Relaxed point defects in CdMgSn2As4 (I-4)

Each is one defect in a periodic cell, named by the atoms that it adds and removes. Nearby atoms may have rearranged, and its site needn't be the most stable one. Unless it was free, the lattice is the bulk crystal's, which may come from another functional.

One As vacancy (As23Cd6Mg6Sn12, charge -3), relaxed in r2SCAN:
47
Lattice="3.0591 -9.1772 -5.9827 3.0591 9.1772 -5.9827 9.1772 -3.0591 5.9827" pbc="T T T"
Mg 6.089 -2.981 -9.069
Sn 8.69 0.289 -9.102
As 4.641 -4.543 -7.596
As 4.694 1.486 -7.573
As 7.624 -1.579 -7.489
Cd 3.073 -3.114 -5.994
Cd 9.225 -3.077 -5.977
Sn 6.11 -0.083 -5.985
Cd 3.11 3.03 -6.034
Sn 5.802 -6.237 -5.845
Cd 3.411 -8.711 -5.535
As 7.607 -4.635 -4.557
As 13.782 -4.499 -4.614
As 10.768 -1.497 -4.475
As 7.631 1.503 -4.506
As 4.611 4.611 -4.505
As 4.562 -1.523 -4.412
Mg 3.347 -6.513 -3.299
Mg 9.081 -6.128 -2.984
Sn 6.154 -3.118 -3.028
Sn 12.253 -3.101 -3.019
Mg 9.169 -0.01 -3.014
Sn 6.084 3.031 -2.999
Mg 3.042 0.008 -2.903
As 7.664 -7.824 -1.589
As 4.59 -4.714 -1.624
As 7.695 4.564 -1.576
As 10.826 -10.742 -1.469
As 10.67 -4.592 -1.516
As 7.625 -1.539 -1.494
As 10.705 1.545 -1.542
As 4.498 1.624 -1.451
As 1.488 -1.44 -1.321
Cd 6.248 -6.18 -0.076
Sn 3.105 -3.089 -0.055
Sn 9.271 -9.155 -0.024
Sn 9.181 -3.052 0.002
Cd 5.977 -0.041 0.032
Sn 9.173 3.053 -0.002
As 7.668 -4.566 1.533
As 10.71 -1.534 1.51
As 7.596 1.543 1.49
As 10.824 -7.755 1.611
As 4.353 -1.451 1.601
Sn 9.277 -6.081 3.046
Mg 6.111 -2.944 2.984
Sn 9.158 0.051 2.978

One As vacancy (As23Cd6Mg6Sn12, charge +1), relaxed in r2SCAN:
47
Lattice="3.0591 -9.1772 -5.9827 3.0591 9.1772 -5.9827 9.1772 -3.0591 5.9827" pbc="T T T"
Mg 5.939 3.244 -8.856
Mg 6.179 -3.143 -8.844
As 7.661 -1.377 -7.596
As 4.612 1.509 -7.511
As 4.656 -4.741 -7.374
Cd 9.196 -3.021 -6.083
Cd 3.125 -3.043 -6.042
Sn 6.143 0.019 -5.99
Cd 9.186 3.049 -5.953
Cd 3.068 3.056 -5.969
Sn 6.13 6.098 -5.967
Sn 6.049 -6.366 -5.751
As 7.602 -4.591 -4.563
As 4.619 -1.489 -4.486
As 10.712 -1.499 -4.5
As 13.752 -4.701 -4.359
As 7.621 1.522 -4.44
As 4.609 4.596 -4.443
Sn 6.094 -8.986 -3.171
Mg 9.189 -6.042 -3.04
Sn 6.152 -3.044 -3.034
Sn 12.228 -3.043 -3.013
Mg 3.105 0.035 -2.999
Mg 9.192 0.016 -3.003
Sn 6.1 3.047 -2.942
As 7.665 -7.598 -1.568
As 10.675 -10.666 -1.529
As 4.615 -4.569 -1.53
As 10.713 -4.564 -1.527
As 1.6 -1.552 -1.533
As 7.71 -1.557 -1.542
As 10.711 1.542 -1.515
As 7.698 4.558 -1.513
As 4.568 1.514 -1.445
Cd 11.96 5.831 -0.208
Sn 9.142 -9.165 -0.043
Sn 9.196 -3.061 -0.009
Cd 6.165 -0.049 -0.026
Sn 9.177 3.015 0.017
As 10.682 -7.62 1.424
As 7.661 -4.541 1.517
As 10.706 -1.556 1.518
As 4.552 -1.512 1.506
As 7.658 1.527 1.537
Sn 9.176 -6.109 2.978
Mg 6.097 -3.037 2.982
Sn 9.22 0.003 2.998

One As vacancy (As23Cd6Mg6Sn12, charge -1), loosely relaxed in r2SCAN:
47
Lattice="3.0591 -9.1772 -5.9827 3.0591 9.1772 -5.9827 9.1772 -3.0591 5.9827" pbc="T T T"
Mg 6.21 -3.013 -8.952
Sn 8.816 0.288 -8.994
As 4.654 -4.53 -7.566
As 4.7 1.476 -7.505
As 7.714 -1.559 -7.416
Cd 3.095 -3.055 -6.034
Sn 6.161 -0.09 -5.952
Sn 12.228 -0.002 -5.979
Cd 3.137 3.046 -5.987
Sn 5.706 -6.333 -5.89
Cd 9.14 -3.217 -5.915
As 7.472 -4.751 -4.529
As 13.797 -4.594 -4.458
As 10.717 -1.548 -4.476
As 7.649 1.507 -4.466
As 4.643 4.614 -4.458
As 4.585 -1.515 -4.427
Mg 3.193 -6.2 -2.985
Mg 9.121 -6.091 -3.019
Sn 6.156 -3.094 -3.018
Sn 12.255 -3.044 -2.99
Mg 9.184 -0.008 -2.994
Mg 3.128 0.083 -2.977
Sn 6.121 3.034 -2.956
As 10.7 -10.597 -1.595
As 7.698 -7.721 -1.555
As 4.63 -4.593 -1.493
As 10.68 -4.562 -1.532
As 1.643 -1.559 -1.538
As 7.643 -1.531 -1.498
As 10.749 1.53 -1.534
As 7.718 4.591 -1.54
As 4.516 1.631 -1.437
Cd 12.052 5.971 -0.278
Cd 6.226 -6.167 -0.002
Sn 3.124 -3.052 0.044
Sn 9.191 -3.033 -0.003
Cd 6.019 -0.019 0.003
Sn 9.218 3.064 -0.037
As 7.64 1.592 1.448
As 10.796 -7.737 1.505
As 7.701 -4.552 1.547
As 10.708 -1.516 1.514
As 4.418 -1.4 1.617
Mg 6.079 -2.968 2.94
Sn 9.216 0.131 2.935
Sn 9.259 -6.147 2.971

One As vacancy (As23Cd6Mg6Sn12, charge -2, atomic moments summing to 0.5 μB), relaxed in r2SCAN:
47
Lattice="3.0591 -9.1772 -5.9827 3.0591 9.1772 -5.9827 9.1772 -3.0591 5.9827" pbc="T T T"
Sn 8.775 0.197 -9.052
Mg 6.122 -2.972 -9.05
As 4.624 -4.519 -7.614
As 4.705 1.491 -7.557
As 7.647 -1.603 -7.438
Sn 6.121 -0.084 -5.976
Cd 3.12 3.035 -6.019
Sn 5.727 -6.263 -5.915
Cd 9.184 -3.159 -5.927
Cd 3.404 -8.763 -5.681
As 13.822 -4.47 -4.579
As 7.516 -4.714 -4.54
As 10.733 -1.527 -4.46
As 7.623 1.503 -4.483
As 4.618 4.616 -4.487
As 4.56 -1.525 -4.432
Mg 3.316 -6.454 -3.248
Mg 9.09 -6.125 -3.001
Sn 6.139 -3.108 -3.028
Sn 12.26 -3.082 -3.002
Mg 9.163 -0.008 -3.003
Sn 6.085 3.035 -2.979
Mg 3.061 0.023 -2.949
As 7.654 -7.784 -1.574
As 4.581 -4.683 -1.609
As 7.696 4.572 -1.556
As 10.803 -10.688 -1.474
As 10.663 -4.582 -1.528
As 7.62 -1.538 -1.499
As 10.721 1.54 -1.538
As 4.484 1.618 -1.457
As 1.556 -1.47 -1.377
Sn 9.208 -9.175 -0.006
Cd 6.201 -6.17 -0.047
Cd 12.236 -6.157 -0.028
Sn 3.122 -3.095 -0.024
Sn 9.179 -3.041 -0.005
Cd 5.999 -0.012 0.016
Sn 9.22 3.087 -0.018
As 7.685 -4.571 1.531
As 10.698 -1.522 1.51
As 7.624 1.588 1.458
As 10.795 -7.75 1.572
As 4.426 -1.472 1.6
Sn 9.268 -6.093 3.039
Mg 6.134 -2.979 2.999
Sn 9.155 0.084 2.955

One Mg vacancy (As24Cd6Mg5Sn12, charge -2), relaxed in r2SCAN:
47
Lattice="3.0591 -9.1772 -5.9827 3.0591 9.1772 -5.9827 9.1772 -3.0591 5.9827" pbc="T T T"
Mg 6.12 -3.068 -8.972
As 4.821 1.597 -7.719
As 4.611 -4.602 -7.463
As 7.639 -1.521 -7.493
Cd 3.189 2.984 -6.116
Cd 9.194 -3.056 -5.975
Sn 6.077 0.021 -6.035
Sn 6.075 -6.175 -5.922
Cd 3.141 -9.045 -5.833
As 7.639 -4.609 -4.476
As 13.759 -4.596 -4.462
As 4.607 -1.514 -4.476
As 10.752 -1.521 -4.463
As 7.636 1.512 -4.504
As 4.6 4.611 -4.495
As 4.489 -7.404 -4.203
Sn 6.077 -9.144 -3.028
Mg 9.175 -6.107 -2.975
Sn 6.075 -3.111 -2.983
Mg 3.041 -0.026 -2.997
Mg 9.177 -0.003 -3.024
Sn 6.113 3.05 -3.018
Sn 12.281 -3.038 -2.941
As 4.349 -4.688 -1.774
As 10.707 -10.678 -1.485
As 7.665 -7.671 -1.504
As 10.72 -4.595 -1.473
As 7.661 -1.566 -1.54
As 1.503 -1.507 -1.466
As 4.556 1.54 -1.518
As 10.698 1.538 -1.526
As 7.677 4.562 -1.526
Cd 5.998 -6.038 -0.147
Sn 3.095 -3.099 -0.079
Sn 9.176 -3.066 -0.006
Cd 6.121 -0.013 -0.001
Sn 9.201 3.055 -0.004
Sn 9.231 -9.11 0.061
Cd 12.161 -6.23 0.136
As 7.625 -4.577 1.473
As 4.553 -1.558 1.505
As 10.727 -1.533 1.468
As 7.672 1.553 1.522
As 10.798 -7.83 1.767
Sn 9.196 -6.119 2.957
Mg 6.136 -3.036 2.992
Sn 9.208 -0.002 2.992

One Cd vacancy (As24Cd5Mg6Sn12, charge -2), loosely relaxed in r2SCAN:
47
Lattice="3.0591 -9.1772 -5.9827 3.0591 9.1772 -5.9827 9.1772 -3.0591 5.9827" pbc="T T T"
Mg 6.06 -2.944 -9.114
As 4.636 -4.56 -7.57
As 7.609 -1.511 -7.524
As 4.607 1.515 -7.53
Sn 6.053 -6.126 -5.988
Cd 3.071 -3.092 -5.983
Cd 9.185 -3.056 -6.009
Sn 6.09 -0.005 -5.991
Cd 3.064 3.052 -5.98
As 4.506 -7.834 -4.732
As 13.855 -4.399 -4.704
As 7.613 -4.613 -4.492
As 10.712 -1.505 -4.46
As 7.623 1.507 -4.473
As 4.617 4.621 -4.467
As 4.563 -1.494 -4.424
Sn 6.072 -9.131 -3.064
Mg 3.122 -6.241 -3.14
Sn 12.273 -3.114 -3.058
Mg 9.163 -6.118 -2.999
Sn 6.109 -3.075 -2.996
Mg 9.165 -0.006 -2.99
Sn 6.114 3.061 -2.988
Mg 2.945 -0.064 -2.862
As 4.554 -4.626 -1.559
As 7.658 -7.676 -1.53
As 10.692 -4.579 -1.523
As 7.653 -1.555 -1.497
As 10.683 1.537 -1.526
As 4.552 1.554 -1.509
As 7.698 4.551 -1.512
As 10.899 -10.766 -1.274
As 1.379 -1.476 -1.258
Sn 9.195 -9.215 -0.038
Cd 6.146 -6.102 0.013
Sn 9.191 -3.068 0.015
Sn 3.072 -3.048 -0.027
Cd 6.087 0.002 0.039
Sn 9.242 3.079 0.039
As 10.684 -7.686 1.521
As 10.696 -1.55 1.548
As 7.677 1.563 1.522
As 7.684 -4.567 1.566
As 4.604 -1.592 1.582
Sn 9.125 -0.025 3.042
Sn 9.255 -6.098 3.056
Mg 6.244 -2.992 3.126

One Sn vacancy (As24Cd6Mg6Sn11, charge -4), relaxed in r2SCAN:
47
Lattice="3.0591 -9.1772 -5.9827 3.0591 9.1772 -5.9827 9.1772 -3.0591 5.9827" pbc="T T T"
Cd 6.152 -0.019 -11.893
Sn 9.137 -0.153 -8.891
Mg 6.242 -2.912 -8.812
Mg 5.991 2.918 -8.793
As 4.605 -4.57 -7.471
As 7.452 -1.198 -7.267
As 4.74 1.25 -7.234
Cd 8.994 -2.976 -6.132
Cd 3.192 3.045 -6.131
Sn 6.109 -6.155 -5.983
Sn 12.21 -0.007 -5.968
Sn 6.138 6.073 -5.98
Cd 3.122 -2.929 -5.824
Cd 9.102 2.88 -5.82
As 4.897 -1.364 -4.698
As 7.299 1.333 -4.715
As 7.604 -4.614 -4.461
As 10.646 -1.52 -4.509
As 4.624 -7.633 -4.382
As 13.733 -4.581 -4.374
As 4.577 4.653 -4.41
Mg 3.194 -0.119 -3.173
Mg 9.032 0.129 -3.193
Sn 5.959 -3.042 -3.067
Sn 6.229 3.011 -3.091
Mg 9.175 -6.11 -3.003
Sn 12.254 3.048 -2.977
Mg 9.183 6.096 -2.999
Sn 12.275 -2.873 -2.909
As 7.675 -1.57 -1.626
As 4.557 1.555 -1.591
As 10.705 -10.703 -1.501
As 7.672 -7.673 -1.536
As 4.589 -4.663 -1.47
As 10.711 -4.564 -1.546
As 1.599 -1.521 -1.531
As 10.64 1.536 -1.544
As 7.64 4.604 -1.485
Sn 9.175 -3.049 -0.056
Cd 6.147 0.001 -0.104
Sn 9.207 3.115 0.003
As 10.724 -7.698 1.542
As 7.681 -4.593 1.495
As 4.629 -1.547 1.468
As 10.731 -1.541 1.464
As 7.684 1.546 1.499
Sn 9.226 -0.014 2.988

One Sn vacancy (As24Cd6Mg6Sn11, charge -3, atomic moments summing to 0.5 μB), relaxed in r2SCAN:
47
Lattice="3.0591 -9.1772 -5.9827 3.0591 9.1772 -5.9827 9.1772 -3.0591 5.9827" pbc="T T T"
Cd 6.154 -0.01 -11.925
Sn 9.13 -0.117 -8.913
Mg 6.087 2.96 -8.858
Mg 6.184 -2.952 -8.849
As 4.587 -4.573 -7.464
As 7.411 -1.221 -7.317
As 4.768 1.311 -7.315
Sn 6.126 -6.14 -6.007
Cd 9.017 -2.956 -6.048
Sn 12.221 -0.006 -5.982
Cd 3.152 3.029 -6.004
Sn 6.135 6.078 -5.991
Cd 3.122 -2.944 -5.795
Cd 9.11 2.887 -5.811
As 4.889 -1.357 -4.706
As 7.306 1.35 -4.706
As 7.597 -4.601 -4.458
As 10.678 -1.496 -4.47
As 4.641 -7.63 -4.429
As 13.742 -4.6 -4.423
As 4.603 4.645 -4.403
Mg 3.199 -0.13 -3.162
Mg 9.026 0.134 -3.169
Sn 5.964 -3.021 -3.071
Sn 6.233 3.008 -3.068
Mg 9.173 -6.11 -3.003
Sn 12.251 3.049 -2.97
Sn 12.283 -2.959 -2.931
As 7.667 -1.564 -1.618
As 4.561 1.549 -1.59
As 10.703 -10.702 -1.514
As 7.664 -7.667 -1.53
As 4.612 -4.641 -1.464
As 10.711 -4.585 -1.527
As 1.597 -1.524 -1.534
As 10.661 1.511 -1.533
As 7.632 4.628 -1.48
Sn 9.163 -3.053 -0.062
Cd 6.132 -0.004 -0.091
Sn 9.188 3.094 -0.005
As 10.708 -7.702 1.549
As 7.68 -4.594 1.498
As 10.708 -1.577 1.493
As 4.606 -1.549 1.481
As 7.673 1.541 1.5
Mg 6.124 -3.075 2.978
Sn 9.218 -0.006 2.989

One interstitial As atom (As25Cd6Mg6Sn12, charge +1), loosely relaxed in r2SCAN:
49
Lattice="3.0591 -9.1772 -5.9827 3.0591 9.1772 -5.9827 9.1772 -3.0591 5.9827" pbc="T T T"
Mg 6.13 -2.978 -8.839
As 4.704 1.463 -7.579
As 4.613 -4.574 -7.475
As 7.7 -1.489 -7.483
Sn 6.119 -6.103 -5.975
Cd 3.081 -3.023 -5.974
Cd 9.209 -3.039 -5.954
Sn 6.181 -0.012 -5.977
Cd 3.113 2.674 -5.97
As 4.616 -7.618 -4.467
As 7.643 -4.585 -4.477
As 13.732 -4.518 -4.516
As 4.626 -1.475 -4.476
As 10.738 -1.452 -4.462
As 7.7 1.491 -4.451
As 4.701 4.63 -4.483
Sn 6.146 -9.159 -3.013
Mg 3.087 -6.076 -3.037
Sn 6.122 -3.048 -3.015
Sn 12.171 -3.045 -2.979
Mg 9.159 -0.068 -2.95
Mg 3.055 -0.024 -2.993
Sn 6.116 2.928 -2.974
Mg 9.122 -6.07 -2.942
As 10.709 -10.656 -1.562
As 7.588 4.606 -1.596
As 7.659 -7.659 -1.503
As 4.588 -4.57 -1.542
As 10.668 -4.559 -1.483
As 1.556 -1.541 -1.526
As 7.64 -1.548 -1.494
As 4.531 1.506 -1.481
As 10.683 1.637 -1.547
Sn 3.113 -3.024 -0.052
Cd 0.031 0.061 -0.055
Sn 9.205 -9.165 -0.034
Cd 6.11 -6.112 -0.017
Sn 9.121 -3.08 0.006
Cd 6.09 -0.024 0.024
Sn 8.945 3.134 0.039
As 11.609 2.217 0.672
As 10.726 -7.66 1.469
As 7.634 -4.587 1.51
As 4.586 -1.568 1.54
As 10.616 -1.625 1.566
As 7.551 1.567 1.566
Sn 9.233 -6.093 2.914
Mg 6.148 -3.06 2.989
Sn 9.195 0.077 2.959

One interstitial As atom (As25Cd6Mg6Sn12, charge +3), loosely relaxed in r2SCAN:
49
Lattice="3.0591 -9.1772 -5.9827 3.0591 9.1772 -5.9827 9.1772 -3.0591 5.9827" pbc="T T T"
Mg 6.036 -2.94 -8.845
As 4.945 1.225 -7.753
As 4.541 -4.605 -7.465
As 7.731 -1.568 -7.484
Cd 3.618 2.656 -6.233
Sn 6.091 -6.1 -5.96
Sn 12.159 0.011 -5.95
Cd 9.188 -3.086 -5.891
Cd 3.042 -3.021 -5.918
Cd 15.273 -3.043 -5.945
Sn 6.282 -0.108 -5.92
As 4.595 -7.624 -4.475
As 13.689 -4.654 -4.537
As 4.608 -1.467 -4.46
As 4.584 4.676 -4.462
As 7.583 -4.592 -4.44
As 10.704 -1.504 -4.397
As 7.701 1.539 -4.426
Mg 3.127 -6.037 -3.068
Sn 6.104 -9.144 -2.986
Sn 12.2 -3.129 -3.021
Sn 6.075 -3.048 -2.982
Mg 3.11 0.095 -3.041
Sn 6.077 2.947 -2.956
Mg 9.101 -6.075 -2.946
Mg 9.183 -0.037 -2.888
As 1.524 -1.408 -1.584
As 7.557 4.64 -1.612
As 7.629 -7.646 -1.486
As 4.541 -4.556 -1.488
As 10.684 -4.577 -1.485
As 7.598 -1.525 -1.497
As 4.529 1.538 -1.452
As 10.57 -10.747 -1.439
As 10.708 1.601 -1.367
Sn 9.166 -3.012 -0.069
Sn 3.033 -2.933 -0.131
Cd 6.134 -6.055 0.014
Cd 6.06 -0.04 0.046
Sn 8.955 3.147 -0.025
As 11.216 1.218 1.14
As 10.662 -7.673 1.517
As 7.702 -4.514 1.534
As 4.491 -1.571 1.536
As 10.646 -1.371 1.529
As 7.545 1.571 1.543
Mg 6.091 -3.048 2.935
Sn 9.241 -6.064 2.977
Sn 8.977 0.039 3.137

One interstitial As atom (As25Cd6Mg6Sn12, charge -1), loosely relaxed in r2SCAN:
49
Lattice="3.0591 -9.1772 -5.9827 3.0591 9.1772 -5.9827 9.1772 -3.0591 5.9827" pbc="T T T"
Cd 6.152 0.08 -11.791
Mg 6.138 -3.008 -9.022
Sn 9.162 0.102 -8.841
As 4.701 1.437 -7.635
As 4.708 -4.598 -7.54
As 7.636 -1.535 -7.462
Cd 3.237 3.153 -6.263
Sn 6.16 -6.109 -5.973
Sn 6.089 -0.041 -5.98
Cd 9.152 -3.129 -5.935
Cd 8.7 3.309 -5.922
Sn 11.783 0.218 -5.755
As 4.591 4.687 -4.561
As 13.718 -4.588 -4.507
As 4.608 -1.618 -4.505
As 4.634 -7.549 -4.418
As 7.748 -4.773 -4.364
As 7.524 1.517 -4.411
As 10.54 -1.551 -4.298
Mg 2.996 -6.067 -3.089
Mg 3.101 -0.027 -3.057
Sn 6.167 -3.136 -3.023
Sn 12.194 -3.105 -3
Sn 6.037 3.129 -2.997
Mg 9.068 0.041 -2.893
Mg 9.232 -6.524 -2.829
As 9.468 -9.521 -2.101
As 10.632 -4.65 -1.586
As 4.349 -4.405 -1.62
As 10.712 1.618 -1.626
As 7.676 4.613 -1.551
As 7.585 -1.555 -1.481
As 1.467 -1.406 -1.55
As 4.567 1.542 -1.517
As 7.282 -7.349 -1.286
Cd 12.198 -6.193 -0.095
Sn 9.183 -3.078 -0.071
Sn 9.192 3.053 -0.076
Sn 3.014 -2.831 -0.035
Cd 6.11 0.03 0.08
As 11.005 -1.623 1.161
As 7.588 -4.576 1.358
As 10.592 -7.633 1.485
As 7.848 1.478 1.521
As 4.566 -1.465 1.652
Sn 9.604 -0.106 2.744
Sn 9.15 -5.997 2.899
Mg 6.186 -3.06 2.951
As 8.274 -1.904 3.986

One interstitial As atom (As25Cd6Mg6Sn12, charge -3), loosely relaxed in r2SCAN:
49
Lattice="3.0591 -9.1772 -5.9827 3.0591 9.1772 -5.9827 9.1772 -3.0591 5.9827" pbc="T T T"
Mg 6.053 -3.048 -9.048
Sn 9.142 -0.013 -8.972
As 4.659 -4.701 -7.618
As 7.583 -1.543 -7.503
As 4.612 1.506 -7.55
As 12.973 -1.99 -6.903
Cd 3.172 -8.968 -6.083
Sn 6.196 -6.032 -5.997
Cd 9.207 -3.042 -5.956
Sn 6.082 -0.016 -5.992
Cd 9.094 3.058 -5.989
Sn 11.892 -0.034 -5.733
As 4.543 4.658 -4.574
As 13.82 -4.474 -4.543
As 4.657 -1.668 -4.511
As 4.674 -7.545 -4.45
As 7.821 -4.741 -4.397
As 7.56 1.51 -4.44
As 10.429 -1.497 -4.124
Mg 9.388 -6.515 -3.089
Mg 3.032 -6.124 -3.053
Mg 3.13 -0.091 -3.12
Sn 6.221 -3.166 -3.008
Sn 12.208 -3.094 -3.006
Sn 6.07 3.166 -3.025
Mg 8.934 0.069 -2.725
As 7.69 4.886 -1.786
As 10.675 -4.703 -1.612
As 4.528 -4.592 -1.563
As 1.515 -1.524 -1.613
As 4.517 1.581 -1.625
As 10.618 1.723 -1.61
As 7.599 -7.656 -1.483
As 7.516 -1.608 -1.343
Cd 12.189 0.12 -0.202
Sn 9.135 3.377 -0.174
Cd 12.273 -6.239 -0.138
Sn 9.264 -3.111 -0.079
Sn 3.005 -3.018 -0.103
Cd 6.183 0.369 0.043
As 10.943 -1.669 1.258
As 4.476 -1.382 1.298
As 8.073 1.626 1.325
As 10.656 -7.711 1.436
As 7.687 -4.561 1.43
Mg 6.198 -2.785 2.619
Sn 9.192 -6.111 2.882
As 7.3 -0.444 3.153
Sn 9.775 -0.983 3.578

One interstitial As atom (As25Cd6Mg6Sn12, charge +2, atomic moments summing to 0.6 μB), relaxed in r2SCAN:
49
Lattice="3.0591 -9.1772 -5.9827 3.0591 9.1772 -5.9827 9.1772 -3.0591 5.9827" pbc="T T T"
Cd 6.094 0.018 -11.903
Mg 5.972 -3.129 -8.993
Sn 9.162 -0.011 -8.951
As 4.917 1.245 -7.769
As 7.643 -1.641 -7.566
As 4.517 -4.61 -7.429
Cd 4.181 2.946 -6.122
Sn 6.111 -6.098 -5.98
Sn 6.241 -0.139 -5.984
Cd 9.13 -3.062 -5.939
Sn 12.148 0.008 -5.916
As 4.643 -7.636 -4.48
As 13.694 -4.591 -4.452
As 4.573 -1.458 -4.466
As 7.677 1.492 -4.476
As 7.586 -4.584 -4.444
As 10.658 -1.513 -4.413
As 4.832 4.791 -4.383
Mg 3.16 -6.063 -3.082
Mg 3.053 0.11 -3.054
Sn 12.141 -3.096 -2.986
Sn 6.056 -3.046 -3.007
Mg 9.092 -0.085 -2.952
Sn 6.2 3.026 -2.961
Mg 9.067 -6.081 -2.929
Sn 12.285 3.068 -2.931
As 4.543 1.603 -1.552
As 7.612 -7.669 -1.467
As 10.642 -4.585 -1.462
As 4.557 -4.55 -1.494
As 7.554 -1.542 -1.487
As 1.545 -1.442 -1.521
As 10.477 1.619 -1.463
As 7.614 4.663 -1.527
As 10.578 -10.723 -1.395
Sn 3.175 -2.883 -0.057
Cd 6.122 -6.075 0.021
Sn 9.068 -3.074 -0.045
Cd 6.078 0.095 -0.014
Cd 12.193 -6.098 0.08
Sn 8.994 3.192 0.077
As 11.105 0.864 0.801
As 4.635 -1.459 1.542
As 10.488 -1.44 1.52
As 10.649 -7.685 1.56
As 7.661 -4.573 1.601
As 7.537 1.612 1.575
Mg 6.105 -3.029 2.991
Sn 8.96 0.051 3.146

One interstitial As atom (As25Cd6Mg6Sn12, charge -2, atomic moments summing to 0.5 μB), relaxed in r2SCAN:
49
Lattice="3.0591 -9.1772 -5.9827 3.0591 9.1772 -5.9827 9.1772 -3.0591 5.9827" pbc="T T T"
Mg 6.027 -3.056 -9.054
Sn 9.136 -0.038 -8.969
Mg 6.079 3.04 -9.015
As 4.684 -4.701 -7.544
As 7.564 -1.56 -7.506
As 4.578 1.51 -7.527
As 13.071 -1.978 -6.918
Cd 3.195 -8.984 -6.072
Sn 6.232 -6.065 -5.962
Cd 9.178 -3.056 -5.963
Sn 6.083 -0.014 -6.003
Cd 9.081 3.066 -5.998
Sn 11.911 -0.046 -5.726
As 13.81 -4.484 -4.556
As 4.538 4.667 -4.567
As 4.681 -1.679 -4.519
As 4.677 -7.552 -4.443
As 7.833 -4.75 -4.371
As 7.547 1.526 -4.448
As 10.437 -1.52 -4.155
Mg 9.399 -6.527 -3.058
Mg 3.193 -0.115 -3.101
Sn 6.227 -3.168 -2.999
Sn 12.21 -3.1 -3.01
Sn 6.049 3.159 -3.031
Mg 8.956 0.073 -2.774
As 7.64 4.863 -1.8
As 10.691 -4.71 -1.602
As 4.508 -4.572 -1.563
As 1.516 -1.489 -1.636
As 4.545 1.566 -1.599
As 10.603 1.724 -1.607
As 7.59 -7.676 -1.474
As 7.559 -1.604 -1.37
Cd 12.169 0.146 -0.172
Sn 9.12 3.39 -0.2
Cd 12.248 -6.248 -0.097
Sn 9.259 -3.126 -0.081
Sn 2.988 -2.994 -0.101
Cd 6.252 0.345 0.035
As 10.981 -1.711 1.277
As 4.484 -1.381 1.29
As 8.1 1.665 1.334
As 7.676 -4.558 1.429
As 10.639 -7.711 1.469
Mg 6.16 -2.825 2.646
Sn 9.175 -6.097 2.894
As 7.231 -0.429 3.109
Sn 9.71 -0.786 3.404

One interstitial Sn atom (As24Cd6Mg6Sn13, charge +4), loosely relaxed in r2SCAN:
49
Lattice="3.0591 -9.1772 -5.9827 3.0591 9.1772 -5.9827 9.1772 -3.0591 5.9827" pbc="T T T"
Mg 6.108 -3.068 -9.047
Sn 8.842 -0.067 -8.993
Mg 6.056 3.02 -9.046
As 4.596 1.547 -7.512
As 4.744 -4.504 -7.36
As 7.488 -1.581 -7.432
Cd 9.134 -3.043 -5.979
Sn 6.049 0.029 -5.987
Cd 3.094 3.106 -5.998
Sn 6.207 -6.097 -5.929
Cd 3.134 -3.013 -5.893
Cd 9.066 3.239 -5.911
Cd 3.11 8.924 -5.923
Sn 12.188 -0.029 -5.807
As 4.513 -7.608 -4.598
As 13.649 -4.643 -4.45
As 7.671 1.484 -4.539
As 4.652 4.635 -4.484
As 7.682 -4.594 -4.412
As 10.651 -1.557 -4.417
As 4.63 -1.457 -4.397
As 10.923 -7.452 -4.242
Sn 9.175 -9.188 -3.277
Sn 6.16 3.031 -3.069
Sn 6.161 -3.019 -3.009
Mg 3.084 0.013 -2.96
Mg 9.144 0.012 -3.004
Sn 12.201 3.015 -3.033
Mg 9.156 5.928 -2.982
Sn 12.213 -3.035 -2.949
Mg 9.202 -5.908 -2.832
As 4.596 -4.621 -1.675
As 10.668 -10.581 -1.566
As 7.632 -7.82 -1.613
As 1.537 -1.578 -1.611
As 7.732 -1.57 -1.491
As 10.683 1.506 -1.545
As 4.576 1.595 -1.533
As 7.574 4.567 -1.513
As 10.768 -4.52 -1.382
Sn 3.004 -3.202 -0.219
Cd 6.133 0.009 -0.234
Sn 9.207 3.116 -0.162
Sn 9.249 -3.002 0.063
As 10.696 -7.633 1.488
As 7.71 -4.555 1.481
As 10.791 -1.508 1.541
As 4.367 -1.688 1.612
Sn 9.479 0.076 3.091

One interstitial Sn atom (As24Cd6Mg6Sn13, charge +2), loosely relaxed in r2SCAN:
49
Lattice="3.0591 -9.1772 -5.9827 3.0591 9.1772 -5.9827 9.1772 -3.0591 5.9827" pbc="T T T"
Mg 6.171 -3.002 -9.022
Mg 6.081 3.057 -8.946
As 7.648 -1.494 -7.509
As 4.598 1.503 -7.469
As 4.713 -4.414 -7.368
Cd 3.076 -9.161 -5.984
Sn 6.137 0.006 -5.989
Cd 3.061 3.052 -5.963
Sn 6.116 -6.033 -5.903
Cd 9.151 -2.978 -5.926
Sn 12.207 0.028 -5.929
Cd 9.145 3.068 -5.939
Cd 3.074 -3.026 -5.828
As 4.587 -7.587 -4.455
As 13.768 -4.617 -4.509
As 4.615 4.648 -4.496
As 7.675 -4.573 -4.411
As 4.653 -1.461 -4.413
As 10.726 -1.503 -4.412
As 7.632 1.5 -4.441
Mg 2.97 -0.037 -3.063
Sn 6.112 3.091 -3.052
Mg 9.156 -6.18 -3.011
Sn 6.09 -3.09 -2.972
Sn 12.297 -3.064 -3.025
Mg 9.182 0.021 -2.97
Sn 12.23 3.056 -2.955
Sn 6.106 -9.09 -2.95
Mg 9.018 5.965 -2.806
As 4.326 1.731 -1.714
As 10.833 -4.724 -1.627
As 10.672 -10.647 -1.484
As 7.663 -7.624 -1.461
As 4.559 -4.595 -1.504
As 7.698 -1.598 -1.503
As 1.541 -1.526 -1.516
As 10.696 1.53 -1.503
As 7.542 4.484 -1.379
Cd 5.788 0.222 -0.308
Sn 9.337 -3.26 -0.137
Sn 3.055 -3.059 -0.05
Sn 9.197 3.015 0
Sn 7.43 -1.436 1.408
As 7.668 -4.556 1.531
As 4.538 -1.515 1.527
As 10.632 -1.538 1.499
As 7.673 1.477 1.52
As 10.678 -7.656 1.557
Sn 9.339 0.14 3.195
